Relaxed structures: Pm-3m Cu3Au(111) on Fm-3m Cu(111)

1 cell of Cu3Au(111) on 4 of Cu(111), with [1-10] along [10-1]; the film is strained by −4.2% and −4.2% in the plane and +3.1% along its normal. The learned potential PET-MAD placed the film on the substrate, for up to three pairs of terminations. DFT then relaxed up to 6 Å on each side of the interface, with the rest of the substrate held and the rest of the film rigid, and the same atoms of each slab alone.

The interface (6 Au and 42 Cu atoms), relaxed in r2SCAN+rVV10:
48
Lattice="5.0479 0 0 -2.5239 4.3716 0 0 0 38.4" pbc="T T F"
Cu 1.262 0.724 7.483
Cu 3.787 0.724 7.483
Cu 0.001 2.909 7.483
Cu 2.525 2.909 7.483
Cu 0 1.452 9.51
Cu 2.524 1.452 9.51
Cu -1.262 3.638 9.51
Cu 1.262 3.638 9.51
Cu 0.005 0.002 11.543
Cu 2.529 0.002 11.543
Cu -1.257 2.188 11.543
Cu 1.267 2.188 11.543
Cu 1.266 0.73 13.587
Cu 3.79 0.73 13.596
Cu 0.004 2.916 13.585
Cu 2.528 2.916 13.587
Cu 0.014 1.458 15.644
Cu 2.53 1.457 15.644
Cu -1.251 3.64 15.636
Cu 1.271 3.635 15.644
Cu -1.247 2.194 17.672
Cu 1.277 2.179 17.715
Cu -2.496 4.358 17.668
Cu 0.002 4.358 17.672
Cu 1.291 0.727 19.798
Cu 0.039 2.893 19.797
Cu 2.542 2.893 19.798
Au 3.816 0.713 19.858
Cu 0.037 1.442 22.043
Cu 2.552 1.442 22.038
Au -1.229 3.625 22.02
Cu 1.295 3.619 22.042
Cu -1.217 2.163 24.256
Au 1.307 2.161 24.259
Cu -2.478 4.346 24.258
Cu 0.043 4.346 24.256
Cu 1.319 0.702 26.469
Au 3.843 0.699 26.472
Cu 0.058 2.884 26.466
Cu 2.577 2.882 26.467
Au -1.204 3.613 28.647
Cu 0.065 1.431 28.686
Cu 2.573 1.433 28.683
Cu 1.319 3.603 28.685
Cu -1.203 2.131 30.84
Cu -2.484 4.355 30.839
Cu 0.08 4.353 30.838
Au 1.322 2.156 31.011

The strained slab of Pm-3m Cu3Au(111) alone (6 Au and 18 Cu atoms), relaxed in r2SCAN+rVV10:
24
Lattice="5.0479 0 0 -2.5239 4.3716 0 0 0 25.6" pbc="T T F"
Au 3.781 0.728 7.196
Cu 1.257 0.751 7.31
Cu 0.013 2.904 7.301
Cu 2.499 2.902 7.31
Cu -0.019 1.464 9.468
Cu 2.511 1.463 9.469
Au -1.279 3.651 9.51
Cu 1.245 3.653 9.467
Cu 0.003 0 11.704
Cu 2.533 0.001 11.699
Cu -1.256 2.181 11.699
Au 1.267 2.185 11.691
Cu 1.273 0.731 13.901
Au 3.797 0.728 13.904
Cu 0.012 2.913 13.898
Cu 2.531 2.911 13.899
Cu 0.019 1.46 16.118
Cu 2.527 1.463 16.115
Au -1.25 3.642 16.079
Cu 1.273 3.633 16.117
Cu -0.006 0.012 18.271
Cu 2.558 0.011 18.27
Cu 3.8 2.161 18.272
Au 1.276 2.186 18.443
